Relaxed point defects in NbTaNa2S2Se2 (P-6m2)

Each is one defect in a periodic cell, named by the atoms that it adds and removes. Nearby atoms may have rearranged, and its site needn't be the most stable one. Unless it was free, the lattice is the bulk crystal's, which may come from another functional.

One interstitial Ta atom (Na18Nb9S18Se18Ta10, charge +2, atomic moments summing to 2 μB), loosely relaxed in r2SCAN:
73
Lattice="10.44 0 0 5.22 9.0413 0 0 0 14.4615" pbc="T T T"
S 3.464 1.994 1.511
S 6.959 2.007 1.524
S 10.451 1.989 1.505
S 5.221 5.02 1.53
S 8.692 5.017 1.531
S 12.178 5.048 1.48
S 10.46 8.027 1.488
S 13.894 8.024 1.49
S 6.952 8.072 1.536
Ta 1.739 1.045 2.884
Na 6.963 0.049 3.445
Na 3.533 6.006 3.437
Na 10.382 6.004 3.44
Na 5.194 2.994 3.49
Na 8.731 2.989 3.492
Na 6.957 6.041 3.494
Na 12.192 3.72 3.727
Na 9.257 8.718 3.714
Na 15.107 8.705 3.724
Se 1.764 1.03 5.494
Se 5.273 1.042 5.637
Se 8.656 1.041 5.645
Se 3.547 4.035 5.643
Se 6.966 4.016 5.621
Se 10.382 4.023 5.639
Se 5.236 6.964 5.646
Se 8.681 6.973 5.634
Se 12.187 7.027 5.55
Ta 3.477 1.996 7.25
Ta 12.171 5.01 7.246
Ta 10.434 8.022 7.244
Ta 6.955 2.032 7.307
Ta 10.433 1.98 7.258
Ta 5.248 4.996 7.309
Ta 8.667 4.998 7.299
Ta 6.939 8.033 7.257
Ta 13.914 8.025 7.252
Se 1.749 1.004 8.885
Se 5.212 0.988 8.915
Se 8.712 0.994 8.922
Se 3.468 4.01 8.916
Se 10.455 4.003 8.914
Se 5.224 7.043 8.923
Se 8.698 7.049 8.913
Se 12.18 7.025 8.892
Se 6.972 4.019 8.985
Na 0.014 0.007 10.987
Na 3.472 0.003 10.986
Na 1.741 3.004 10.98
Na 5.219 3.013 10.986
Na 8.709 3.014 10.993
Na 3.482 6.021 10.979
Na 6.964 6.036 10.995
Na 10.434 6.021 10.975
Na 12.179 9.039 10.985
S 3.504 2.025 12.879
S 6.961 2.02 12.91
S 10.415 2.026 12.879
S 5.23 5.023 12.915
S 8.687 5.022 12.914
S 12.177 5.014 12.89
S 6.96 8.01 12.895
S 10.427 8.037 12.894
S 13.928 8.036 12.892
Nb 1.744 1.015 14.358
Nb 5.227 1.015 14.431
Nb 8.702 1.005 14.432
Nb 3.492 4.023 14.436
Nb 10.439 4.03 14.434
Nb 5.22 7.038 14.443
Nb 8.708 7.034 14.44
Nb 12.184 7.039 14.411
Nb 6.962 4.022 14.455

One interstitial Ta atom (Na18Nb9S18Se18Ta10, charge -2, atomic moments summing to 0.7 μB), loosely relaxed in r2SCAN:
73
Lattice="10.44 0 0 5.22 9.0413 0 0 0 14.4615" pbc="T T T"
Nb 8.483 1.282 0.042
Nb 6.96 3.986 0.036
Nb 10.455 4.076 0.014
Nb 5.353 6.787 0.011
Nb 8.838 6.958 0.013
Nb 12.305 6.998 0.046
Nb 5.448 0.891 0.244
S 12.26 4.972 1.539
S 14.087 8.086 1.511
S 5.229 4.921 1.602
S 8.739 5.015 1.588
S 7.069 7.934 1.569
S 3.618 2.067 1.685
S 10.301 2.121 1.656
S 10.613 7.883 1.676
S 6.965 2.129 1.768
Na 0.1 0.036 3.432
Na 7.081 0.011 3.432
Na 1.748 2.993 3.414
Na 6.971 6.001 3.445
Na 13.943 6.078 3.392
Na 8.793 9.018 3.399
Na 10.496 5.947 3.481
Na 5.222 3.047 3.573
Na 8.702 3.072 3.555
Se 1.769 1.034 5.566
Se 5.244 1.02 5.565
Se 8.731 1.024 5.573
Se 10.461 4.041 5.575
Se 3.475 4.059 5.564
Se 6.962 4.053 5.575
Se 5.231 7.067 5.561
Se 8.716 7.072 5.551
Se 12.205 7.063 5.564
Ta 3.491 2.035 7.225
Ta 6.974 2.022 7.221
Ta 10.451 2.024 7.23
Ta 5.207 5.056 7.222
Ta 8.696 5.067 7.208
Ta 12.181 5.058 7.228
Ta 10.452 8.05 7.222
Ta 6.967 8.059 7.225
Ta 13.928 8.057 7.235
Se 1.768 1.032 8.882
Se 5.252 1.021 8.872
Se 8.722 1.032 8.896
Se 3.476 4.061 8.878
Se 6.971 4.06 8.856
Se 10.41 4.076 8.859
Se 5.234 7.063 8.898
Se 8.716 7.067 8.886
Se 12.195 7.063 8.902
Na 5.251 3.06 10.859
Na 11.88 3.121 10.907
Na 0.106 0.042 11.04
Na 3.603 0.057 11.011
Na 8.539 3.046 10.989
Na 6.985 6.007 10.983
Na 7.066 0.003 11.08
Na 3.501 6.033 11.086
Na 10.445 6.076 11.064
S 3.31 2.316 12.392
S 10.181 2.126 12.825
S 6.779 2.03 12.901
S 5.275 4.933 12.861
S 8.727 5.009 12.919
S 12.2 5.051 12.942
S 7.125 7.917 12.858
S 10.588 8.041 12.975
S 14.061 8.093 12.979
Ta 2.877 0.885 14.202
Nb 3.533 3.958 14.415
Nb 0.54 0.419 14.457

One interstitial Ta atom (Na18Nb9S18Se18Ta10, charge -4, atomic moments summing to 0.6 μB), relaxed in r2SCAN:
73
Lattice="10.44 0 0 5.22 9.0413 0 0 0 14.4615" pbc="T T T"
S 6.963 1.985 1.479
S 5.209 5.03 1.485
S 8.682 5.02 1.494
S 12.163 5.038 1.458
S 10.451 8.01 1.458
S 13.876 8.007 1.47
S 3.495 1.996 1.571
S 10.438 1.956 1.593
S 6.922 8.087 1.587
Ta 1.756 1.022 2.861
Na 6.957 0.049 3.364
Na 5.169 2.982 3.403
Na 8.762 2.98 3.412
Na 3.52 5.999 3.36
Na 10.385 5.996 3.358
Na 6.958 6.108 3.406
Na 12.189 3.655 3.68
Na 9.253 8.73 3.668
Na 15.125 8.727 3.651
Se 1.762 1.025 5.453
Se 8.679 1.047 5.645
Se 5.263 1.057 5.642
Se 3.548 4.03 5.645
Se 6.968 4.025 5.635
Se 5.243 6.992 5.649
Se 12.185 7.032 5.571
Se 10.394 4.031 5.654
Se 8.69 6.986 5.65
Ta 3.478 2.011 7.272
Ta 6.963 2.021 7.315
Ta 10.449 2.007 7.27
Ta 5.231 5.018 7.317
Ta 8.686 5.015 7.319
Ta 12.186 5.004 7.273
Ta 10.43 8.046 7.27
Ta 13.916 8.037 7.273
Ta 6.964 8.052 7.264
Se 1.749 1.014 8.915
Se 12.179 7.035 8.917
Se 5.227 7.061 8.948
Se 8.707 7.054 8.946
Se 5.217 1.003 8.953
Se 8.719 0.999 8.952
Se 3.482 4.021 8.958
Se 6.968 4.024 8.989
Se 10.457 4.02 8.95
Na 0.011 0.009 11.025
Na 3.469 0.005 11.021
Na 6.956 0.013 11.016
Na 1.743 2.998 11.02
Na 5.221 3.006 11.034
Na 8.718 3.005 11.03
Na 3.484 6.014 11.016
Na 6.959 6.039 11.029
Na 10.438 6.019 11.021
S 3.481 2.004 12.831
S 10.445 2.002 12.845
S 8.691 5.014 12.848
S 12.177 5.006 12.83
S 6.953 8.031 12.842
S 10.436 8.03 12.82
S 13.903 8.02 12.804
S 6.967 2.016 12.851
S 5.226 5.014 12.85
Nb 1.754 1.006 14.372
Nb 5.205 0.986 14.366
Nb 8.722 0.951 14.362
Nb 3.465 4.003 14.372
Nb 6.968 4.028 14.403
Nb 10.43 4.009 14.378
Nb 8.691 7.039 14.376
Nb 12.17 7.02 14.355
Nb 5.186 7.066 14.365

One interstitial Nb atom (Na18Nb10S18Se18Ta9, charge +1), loosely relaxed in r2SCAN:
73
Lattice="10.44 0 0 5.22 9.0413 0 0 0 14.4615" pbc="T T T"
S 3.437 1.983 1.447
S 6.915 1.986 1.531
S 10.364 2.019 1.454
S 5.177 4.996 1.53
S 8.682 5.013 1.536
S 12.15 5.079 1.453
S 6.928 7.971 1.456
S 10.474 7.984 1.454
S 13.834 7.987 1.46
Na 15.583 9.007 3.002
Na 11.88 3.258 3.181
Na 8.765 8.664 3.187
Na 13.878 6.001 3.433
Na 12.138 9.02 3.435
Na 5.046 2.916 3.489
Na 8.633 2.998 3.489
Na 6.91 5.984 3.484
Na 10.408 6.009 3.526
Se 2.647 1.535 4.601
Nb 0.818 0.459 5.58
Se 8.705 0.976 5.618
Se 5.199 7.038 5.622
Se 12.185 7.033 5.614
Se 5.359 0.984 5.697
Se 6.964 4.021 5.665
Se 10.443 3.985 5.68
Se 3.536 4.15 5.704
Se 8.669 7.055 5.681
Ta 3.382 1.953 7.186
Ta 8.698 5.021 7.324
Ta 12.169 5.047 7.301
Ta 10.459 8.009 7.299
Ta 13.889 8.011 7.324
Ta 6.999 2.012 7.353
Ta 5.246 5.05 7.357
Ta 10.373 2.043 7.482
Ta 6.951 7.949 7.49
Se 5.178 1.02 8.9
Se 3.474 3.972 8.905
Se 1.761 1.016 9.013
Se 8.664 0.965 9.038
Se 6.97 4.021 8.996
Se 10.466 4.11 9.026
Se 5.164 7.017 9.047
Se 8.796 7.009 9.026
Se 12.184 7.033 8.972
Na 0.012 0.008 11.036
Na 5.194 2.999 11.007
Na 8.693 3.011 11.027
Na 12.166 2.996 11.021
Na 6.954 6.023 11.026
Na 13.887 5.978 11.033
Na 8.677 9.039 11.022
Na 12.123 9.04 11.029
Na 10.441 6.028 11.09
S 3.448 1.992 12.875
S 6.918 2.012 12.896
S 10.398 2.001 12.882
S 5.201 4.988 12.897
S 8.653 4.997 12.9
S 12.157 4.984 12.868
S 6.93 8.006 12.883
S 10.394 8.038 12.868
S 13.903 8.029 12.854
Nb 1.706 0.988 14.406
Nb 5.189 0.997 14.416
Nb 8.649 0.99 14.408
Nb 3.457 3.998 14.416
Nb 10.403 4.022 14.412
Nb 5.181 6.999 14.41
Nb 8.682 7.003 14.413
Nb 12.158 7.021 14.358
Nb 6.931 4.004 14.455

One interstitial Nb atom (Na18Nb10S18Se18Ta9, charge +3), loosely relaxed in r2SCAN:
73
Lattice="10.44 0 0 5.22 9.0413 0 0 0 14.4615" pbc="T T T"
S 7.05 7.924 1.443
S 13.805 7.926 1.441
S 3.485 1.963 1.526
S 6.947 1.959 1.534
S 10.432 1.967 1.536
S 5.212 4.984 1.532
S 8.705 4.979 1.507
S 12.161 4.98 1.498
S 10.448 7.957 1.473
Na 5.204 8.755 2.783
Na 8.762 8.924 3.275
Na 1.78 3.012 3.36
Na 5.218 2.984 3.432
Na 8.667 3.021 3.378
Na 6.991 5.975 3.388
Na 10.445 5.962 3.408
Na 13.875 5.965 3.374
Na 12.148 8.961 3.353
Nb 10.523 0.648 5.31
Se 5.19 7.086 5.45
Se 2.375 1.044 5.547
Se 10.454 3.907 5.608
Se 3.534 4.109 5.626
Se 6.928 4.112 5.643
Se 8.745 6.994 5.574
Se 12.169 7.017 5.594
Se 5.281 1.041 5.675
Se 8.241 1.134 5.717
Ta 6.976 8.026 7.199
Ta 8.694 5.028 7.281
Ta 12.181 5.003 7.271
Ta 5.221 5.148 7.298
Ta 10.445 8.032 7.268
Ta 13.885 8.036 7.252
Ta 3.605 2.184 7.36
Ta 6.842 2.184 7.421
Ta 10.311 2.101 7.464
Se 1.769 1.064 8.87
Se 12.178 7.04 8.9
Se 8.707 7.08 8.897
Se 5.241 7.17 8.912
Se 5.204 0.983 9.005
Se 8.608 1.016 8.999
Se 3.505 4.155 8.991
Se 6.944 4.186 9.012
Se 10.439 4.154 9.024
Na 10.445 0.029 11.048
Na 1.737 2.981 11.033
Na 5.219 2.993 11.065
Na 8.701 2.993 11.053
Na 10.43 6.043 11.086
Na 13.925 6.043 11.076
Na 6.954 6.054 11.094
Na 8.653 9.039 11.052
Na 12.173 9.013 11.082
S 3.473 1.972 12.916
S 6.954 1.974 12.919
S 10.434 1.959 12.917
S 8.689 4.948 12.896
S 12.172 4.942 12.887
S 5.214 4.972 12.914
S 6.951 8.002 12.894
S 10.424 8.021 12.87
S 13.917 8 12.886
Nb 1.747 0.962 14.445
Nb 5.22 0.969 14.44
Nb 8.688 0.96 14.443
Nb 3.481 3.974 14.446
Nb 10.435 3.964 14.44
Nb 5.214 6.976 14.422
Nb 8.729 6.963 14.39
Nb 12.147 6.961 14.379
Nb 6.953 3.973 14.453

One interstitial Nb atom (Na18Nb10S18Se18Ta9, charge -1), loosely relaxed in r2SCAN:
73
Lattice="10.44 0 0 5.22 9.0413 0 0 0 14.4615" pbc="T T T"
Nb 0.519 0.403 0.014
Nb 8.466 1.262 0.029
Nb 6.956 3.984 0.026
Nb 10.45 4.073 0.021
Nb 5.356 6.775 0.021
Nb 8.856 6.965 0.03
Nb 12.307 7.014 0.042
Nb 5.384 0.874 0.186
S 12.245 4.988 1.543
S 14.09 8.09 1.51
S 5.239 4.913 1.604
S 8.736 5.011 1.584
S 7.064 7.913 1.58
S 3.614 2.077 1.671
S 6.923 2.098 1.731
S 10.272 2.119 1.654
S 10.608 7.909 1.654
Na 1.74 2.994 3.431
Na 3.508 6.074 3.419
Na 8.783 9.029 3.425
Na 0.098 0.034 3.464
Na 7.075 0.006 3.459
Na 6.969 5.999 3.485
Na 10.487 5.964 3.502
Na 5.217 3.042 3.594
Na 8.675 3.06 3.568
Se 1.774 1.033 5.57
Se 5.249 1.018 5.569
Se 8.735 1.022 5.576
Se 10.463 4.038 5.574
Se 3.478 4.056 5.568
Se 6.967 4.051 5.581
Se 5.234 7.065 5.566
Se 8.72 7.073 5.554
Se 12.21 7.06 5.566
Ta 3.497 2.033 7.228
Ta 6.98 2.019 7.223
Ta 10.456 2.023 7.232
Ta 5.211 5.055 7.224
Ta 8.705 5.067 7.209
Ta 12.183 5.054 7.227
Ta 10.457 8.048 7.224
Ta 6.97 8.057 7.227
Ta 13.933 8.055 7.236
Se 1.774 1.031 8.886
Se 5.259 1.017 8.874
Se 8.729 1.03 8.897
Se 3.479 4.059 8.876
Se 6.984 4.061 8.853
Se 10.42 4.07 8.862
Se 5.238 7.061 8.898
Se 8.722 7.069 8.886
Se 12.201 7.06 8.901
Na 5.28 3.073 10.814
Na 11.912 3.104 10.905
Na 0.102 0.031 11.02
Na 3.599 0.077 11.006
Na 8.564 3.041 10.967
Na 6.995 6.011 10.953
Na 10.448 6.068 11.021
Na 3.501 6.02 11.061
Na 12.286 9.037 11.053
S 3.378 2.373 12.411
S 10.185 2.125 12.847
S 6.777 2.027 12.893
S 5.286 4.943 12.863
S 8.735 5.013 12.931
S 7.129 7.887 12.876
S 12.193 5.061 12.955
S 10.582 8.017 12.958
S 14.068 8.091 12.978
Nb 2.789 0.935 14.181
Nb 3.54 3.995 14.421

One interstitial Nb atom (Na18Nb10S18Se18Ta9, charge -3, atomic moments summing to 1.5 μB), loosely relaxed in r2SCAN:
73
Lattice="10.44 0 0 5.22 9.0413 0 0 0 14.4615" pbc="T T T"
S 6.964 1.994 1.482
S 5.216 5.031 1.496
S 8.686 5.013 1.494
S 12.175 5.043 1.466
S 10.467 8.008 1.462
S 13.89 8.01 1.468
S 3.537 2.006 1.565
S 10.39 2.008 1.555
S 6.971 8.034 1.575
Nb 1.764 1.029 2.845
Na 6.961 0.049 3.37
Na 5.205 3.008 3.425
Na 8.741 2.991 3.43
Na 3.524 6.003 3.374
Na 10.39 5.997 3.366
Na 6.961 6.074 3.427
Na 15.151 8.74 3.642
Na 12.185 3.634 3.67
Na 9.231 8.734 3.653
Se 1.746 1.016 5.505
Se 8.674 1.043 5.639
Se 5.256 1.05 5.633
Se 3.538 4.033 5.637
Se 6.964 4.023 5.63
Se 10.39 4.032 5.644
Se 5.239 6.992 5.644
Se 8.685 6.988 5.645
Se 12.182 7.034 5.557
Ta 3.469 2.009 7.263
Ta 6.958 2.019 7.308
Ta 10.442 2.007 7.269
Ta 5.227 5.018 7.311
Ta 8.682 5.016 7.314
Ta 12.178 5.015 7.261
Ta 6.958 8.043 7.268
Ta 10.431 8.037 7.26
Ta 13.911 8.033 7.265
Se 1.745 1.012 8.912
Se 5.21 1 8.939
Se 8.713 0.998 8.942
Se 3.472 4.019 8.942
Se 10.455 4.02 8.94
Se 12.177 7.035 8.91
Se 5.218 7.055 8.943
Se 8.706 7.052 8.941
Se 6.961 4.022 8.979
Na 0.016 0.005 11.022
Na 3.472 0.008 11.024
Na 6.96 0.008 11.011
Na 1.745 3 11.021
Na 5.206 3.001 11.03
Na 8.707 3.01 11.017
Na 3.479 6.016 11.015
Na 6.96 6.041 11.027
Na 10.434 6.019 11.016
S 6.963 2.016 12.85
S 10.43 2.01 12.839
S 12.172 5.011 12.837
S 10.443 8.025 12.828
S 13.915 8.023 12.819
S 3.471 2 12.86
S 5.224 5.014 12.851
S 8.693 5.008 12.856
S 6.964 8.032 12.853
Nb 1.71 1.01 14.394
Nb 5.233 0.978 14.373
Nb 8.713 0.974 14.368
Nb 3.475 4.026 14.381
Nb 6.959 4.027 14.405
Nb 10.445 4.005 14.385
Nb 5.211 7.044 14.375
Nb 8.713 7.031 14.387
Nb 12.179 7.023 14.364

One interstitial Nb atom (Na18Nb10S18Se18Ta9, charge -2, atomic moments summing to 2.3 μB), relaxed in r2SCAN:
73
Lattice="10.44 0 0 5.22 9.0413 0 0 0 14.4615" pbc="T T T"
S 6.962 2.003 1.489
S 10.423 1.995 1.519
S 5.221 5.019 1.497
S 8.691 5.016 1.492
S 12.176 5.047 1.46
S 10.461 8.018 1.47
S 13.894 8.013 1.461
S 3.518 2.049 1.565
S 6.927 8.01 1.551
Nb 1.775 0.992 2.849
Na 6.968 0.051 3.378
Na 8.763 2.979 3.434
Na 3.526 6 3.377
Na 10.391 5.991 3.375
Na 6.963 6.07 3.443
Na 5.203 3.002 3.451
Na 12.187 3.633 3.68
Na 9.254 8.723 3.683
Na 15.133 8.726 3.666
Se 1.739 1.013 5.517
Se 5.261 1.048 5.638
Se 8.671 1.045 5.641
Se 3.539 4.032 5.639
Se 6.966 4.019 5.633
Se 10.389 4.03 5.644
Se 5.24 6.983 5.644
Se 8.686 6.982 5.643
Se 12.185 7.033 5.552
Ta 3.463 2.003 7.258
Ta 6.956 2.019 7.308
Ta 10.44 2.004 7.268
Ta 5.228 5.01 7.309
Ta 8.679 5.01 7.311
Ta 12.174 5.017 7.258
Ta 6.955 8.042 7.265
Ta 10.435 8.029 7.258
Ta 13.91 8.029 7.261
Se 1.744 1.01 8.91
Se 5.209 0.995 8.931
Se 8.712 0.995 8.938
Se 3.468 4.016 8.934
Se 10.455 4.019 8.936
Se 12.18 7.033 8.907
Se 5.219 7.053 8.936
Se 8.705 7.051 8.933
Se 6.961 4.021 8.979
Na 0.01 0.01 11.013
Na 3.474 0.009 11.013
Na 6.96 0.006 11.005
Na 1.741 3.003 11.012
Na 5.201 3 11.012
Na 8.704 3.014 11.009
Na 3.483 6.024 11
Na 6.962 6.046 11.012
Na 10.437 6.028 11.004
S 10.421 2.021 12.844
S 5.229 5.014 12.847
S 12.177 5.02 12.839
S 10.439 8.034 12.84
S 13.923 8.03 12.838
S 3.472 2.003 12.863
S 6.957 2.019 12.858
S 8.695 5.024 12.858
S 6.962 8.037 12.852
Nb 1.705 1.016 14.379
Nb 5.225 0.992 14.383
Nb 8.705 0.993 14.384
Nb 3.484 4.033 14.384
Nb 6.959 4.028 14.409
Nb 10.447 4.019 14.379
Nb 5.227 7.021 14.388
Nb 8.701 7.041 14.389
Nb 12.179 7.028 14.368

One interstitial Nb atom (Na18Nb10S18Se18Ta9, charge -4, atomic moments summing to 0.8 μB), loosely relaxed in r2SCAN:
73
Lattice="10.44 0 0 5.22 9.0413 0 0 0 14.4615" pbc="T T T"
S 3.492 2.016 1.539
S 6.964 1.99 1.49
S 10.447 1.972 1.548
S 5.22 5.034 1.5
S 8.681 5.026 1.499
S 12.166 5.037 1.459
S 10.45 8.017 1.466
S 13.887 8.018 1.47
S 6.925 8.07 1.56
Nb 1.754 1.021 2.852
Na 6.958 0.043 3.377
Na 5.17 2.981 3.403
Na 8.767 2.972 3.407
Na 3.513 6.005 3.37
Na 10.389 5.999 3.373
Na 6.958 6.11 3.415
Na 15.155 8.747 3.648
Na 12.187 3.61 3.663
Na 9.216 8.75 3.66
Se 1.755 1.017 5.486
Se 8.677 1.042 5.646
Se 5.255 1.05 5.642
Se 3.54 4.026 5.642
Se 6.965 4.022 5.633
Se 12.184 7.029 5.572
Se 10.397 4.027 5.651
Se 5.238 6.992 5.651
Se 8.688 6.988 5.65
Ta 3.473 2.008 7.278
Ta 6.958 2.02 7.313
Ta 10.447 2.002 7.275
Ta 5.227 5.013 7.315
Ta 8.684 5.012 7.316
Ta 12.184 5.008 7.274
Ta 6.959 8.05 7.27
Ta 10.432 8.04 7.272
Ta 13.911 8.033 7.277
Se 1.746 1.01 8.924
Se 10.454 4.019 8.949
Se 8.706 7.049 8.947
Se 12.177 7.032 8.922
Se 5.216 1.001 8.952
Se 8.714 0.998 8.953
Se 3.478 4.019 8.956
Se 6.967 4.023 8.985
Se 5.221 7.054 8.95
Na 0.007 0.007 11.022
Na 3.476 0.005 11.02
Na 6.959 0.006 11.017
Na 1.744 3.002 11.017
Na 5.225 3.01 11.025
Na 8.713 3.006 11.023
Na 3.482 6.013 11.019
Na 6.959 6.039 11.021
Na 10.438 6.018 11.024
S 3.49 2.014 12.827
S 6.965 2.015 12.848
S 10.442 2.01 12.837
S 8.684 5.014 12.845
S 12.178 5.005 12.839
S 6.958 8.03 12.832
S 10.44 8.028 12.824
S 13.911 8.019 12.812
S 5.233 5.015 12.852
Nb 1.759 1.006 14.356
Nb 5.211 0.995 14.365
Nb 8.715 0.974 14.358
Nb 3.486 4.013 14.389
Nb 6.965 4.021 14.403
Nb 10.42 4.012 14.392
Nb 8.686 7.041 14.378
Nb 12.177 7.019 14.363
Nb 5.211 7.056 14.371

One interstitial Se atom (Na18Nb9S18Se19Ta9, charge +2), loosely relaxed in r2SCAN:
73
Lattice="10.44 0 0 5.22 9.0413 0 0 0 14.4615" pbc="T T T"
S 3.507 2.031 1.426
S 12.227 5.12 1.446
S 10.541 8.041 1.446
S 6.973 2.02 1.505
S 10.425 2.019 1.486
S 5.229 5.037 1.503
S 8.73 5.048 1.541
S 6.949 8.026 1.482
S 13.949 8.06 1.489
Na 11.837 3.377 3.214
Na 8.818 8.483 3.221
Na 7.002 0.022 3.397
Na 0.096 0.063 3.374
Na 5.216 3.017 3.387
Na 8.642 3.01 3.443
Na 6.916 5.966 3.447
Na 3.518 6.072 3.396
Na 10.507 6.05 3.427
Se 2.916 1.645 4.312
Se 10.427 4.036 5.601
Se 8.71 7.004 5.61
Se 12.192 7.036 5.599
Se 5.419 0.973 5.695
Se 8.694 1.018 5.662
Se 6.958 4.015 5.657
Se 3.55 4.189 5.686
Se 5.227 7.019 5.655
Se 1.333 0.767 5.896
Ta 3.364 1.929 7.093
Ta 7.025 2.003 7.336
Ta 8.701 5.016 7.309
Ta 12.154 5.028 7.269
Ta 5.247 5.077 7.328
Ta 10.439 7.998 7.274
Ta 13.901 8.021 7.288
Ta 10.347 2.143 7.365
Ta 7.022 7.878 7.369
Se 5.168 1.025 8.845
Se 3.477 3.954 8.84
Se 1.752 1.009 8.93
Se 12.188 7.03 8.932
Se 8.712 0.976 8.987
Se 6.971 4.027 8.981
Se 10.463 4.091 9.008
Se 5.199 7.048 8.99
Se 8.773 7.012 9.007
Na 3.489 0.025 11.022
Na 6.947 0.02 11.026
Na 1.766 3.014 11.022
Na 5.227 3.02 11.015
Na 3.489 6.008 11.028
Na 0.053 0.032 11.058
Na 8.723 3.033 11.05
Na 6.984 6.04 11.053
Na 10.471 6.048 11.091
S 3.493 2.022 12.863
S 6.979 2.042 12.884
S 10.462 2.039 12.893
S 5.251 5.028 12.884
S 8.718 5.038 12.911
S 12.204 5.027 12.869
S 6.992 8.046 12.891
S 10.451 8.063 12.868
S 13.962 8.068 12.854
Nb 1.763 1.024 14.419
Nb 5.244 1.034 14.4
Nb 8.717 1.028 14.41
Nb 3.51 4.036 14.399
Nb 6.99 4.042 14.441
Nb 10.464 4.051 14.428
Nb 5.239 7.044 14.408
Nb 8.733 7.048 14.428
Nb 12.236 7.072 14.369

One interstitial Se atom (Na18Nb9S18Se19Ta9, charge -2), loosely relaxed in r2SCAN:
73
Lattice="10.44 0 0 5.22 9.0413 0 0 0 14.4615" pbc="T T T"
S 3.48 2.009 1.169
S 6.941 1.98 1.462
S 10.463 1.991 1.462
S 5.183 5.033 1.469
S 8.7 5.026 1.54
S 12.226 5.023 1.461
S 6.957 8.069 1.467
S 10.466 8.078 1.459
S 13.932 8.051 1.529
Se 3.45 1.976 3.43
Na 8.693 2.964 3.442
Na 5.644 3.269 3.44
Na 6.91 6.047 3.446
Na 10.493 6.053 3.431
Na 8.714 8.49 3.449
Na 0.103 0.061 3.469
Na 6.88 0.058 3.467
Na 11.724 3.29 3.45
Na 3.485 5.948 3.467
Se 8.703 1.008 5.625
Se 5.224 7.034 5.624
Se 12.175 7.03 5.626
Se 1.712 0.986 5.744
Se 5.246 0.988 5.737
Se 3.477 4.049 5.731
Se 6.983 4.029 5.673
Se 10.413 4.032 5.681
Se 8.7 6.998 5.684
Ta 3.471 1.999 7.35
Ta 6.967 1.992 7.333
Ta 10.414 1.994 7.337
Ta 5.207 5.032 7.326
Ta 8.692 5.013 7.336
Ta 12.173 5.034 7.331
Ta 6.935 8.017 7.334
Ta 10.448 8.022 7.331
Ta 13.908 8.028 7.294
Se 1.726 0.994 8.993
Se 5.235 0.998 8.99
Se 8.7 0.986 8.978
Se 3.483 4.034 8.987
Se 6.958 4.018 8.974
Se 10.438 4.022 8.977
Se 5.203 7.038 8.975
Se 8.703 7.026 8.977
Se 12.194 7.04 8.975
Na 0.014 0.009 11.029
Na 6.955 0.009 11.03
Na 5.247 3.032 10.987
Na 8.698 3.033 10.99
Na 12.146 3.036 10.967
Na 3.481 6.022 11.028
Na 6.969 6.018 10.992
Na 10.433 6.025 11.003
Na 8.705 9.001 10.967
S 3.456 1.998 12.636
S 6.995 2.031 12.842
S 10.408 2.039 12.842
S 5.246 5.05 12.844
S 12.157 5.039 12.835
S 6.97 7.999 12.839
S 10.444 8.009 12.838
S 8.698 5.026 12.895
S 13.93 8.047 12.864
Nb 1.773 1.022 14.287
Nb 5.156 1.049 14.284
Nb 3.479 3.944 14.288
Nb 8.72 0.98 14.403
Nb 6.962 4.03 14.417
Nb 10.446 4.035 14.413
Nb 8.711 7.035 14.414
Nb 12.219 7.048 14.401
Nb 5.214 7.073 14.404

One interstitial Se atom (Na18Nb9S18Se19Ta9, charge -1, atomic moments summing to 0.8 μB), loosely relaxed in r2SCAN:
73
Lattice="10.44 0 0 5.22 9.0413 0 0 0 14.4615" pbc="T T T"
S 3.481 2.011 1.153
S 6.945 1.985 1.47
S 10.457 1.99 1.47
S 5.189 5.028 1.473
S 8.701 5.027 1.54
S 12.214 5.026 1.469
S 13.926 8.045 1.519
S 6.951 8.063 1.471
S 10.462 8.065 1.465
Se 3.45 1.966 3.354
Na 0.094 0.056 3.489
Na 6.89 0.051 3.487
Na 8.695 2.964 3.463
Na 5.646 3.267 3.47
Na 11.724 3.293 3.471
Na 3.486 5.957 3.487
Na 6.91 6.046 3.466
Na 10.494 6.054 3.457
Na 8.713 8.474 3.465
Se 8.704 1.01 5.623
Se 5.226 7.035 5.622
Se 12.176 7.033 5.623
Se 1.712 0.988 5.723
Se 5.25 0.988 5.715
Se 6.99 4.035 5.676
Se 10.408 4.037 5.682
Se 3.48 4.052 5.711
Se 8.7 6.993 5.686
Ta 3.471 2.002 7.329
Ta 6.964 1.993 7.322
Ta 10.416 1.996 7.326
Ta 5.21 5.033 7.32
Ta 8.692 5.015 7.341
Ta 12.173 5.034 7.322
Ta 6.937 8.02 7.326
Ta 10.447 8.023 7.323
Ta 13.91 8.03 7.289
Se 1.732 1 8.98
Se 5.231 1.002 8.977
Se 8.7 0.988 8.967
Se 3.482 4.031 8.975
Se 6.954 4.016 8.97
Se 10.445 4.02 8.972
Se 5.204 7.041 8.967
Se 8.702 7.035 8.972
Se 12.195 7.042 8.966
Na 0.007 0.007 11.012
Na 6.957 0.009 11.013
Na 5.24 3.028 10.979
Na 8.699 3.032 10.969
Na 12.159 3.029 10.968
Na 3.481 6.025 11.012
Na 6.97 6.019 10.971
Na 10.43 6.024 10.975
Na 8.703 9.016 10.968
S 3.468 2.003 12.711
S 10.403 2.038 12.847
S 12.147 5.043 12.843
S 6.964 7.995 12.845
S 10.442 7.999 12.844
S 6.998 2.036 12.85
S 5.253 5.049 12.851
S 8.698 5.026 12.899
S 13.924 8.044 12.877
Nb 1.728 0.998 14.302
Nb 5.219 1.009 14.302
Nb 3.478 4.015 14.304
Nb 8.714 0.998 14.409
Nb 6.966 4.029 14.422
Nb 10.443 4.03 14.418
Nb 8.707 7.035 14.418
Nb 12.201 7.043 14.406
Nb 5.221 7.057 14.409
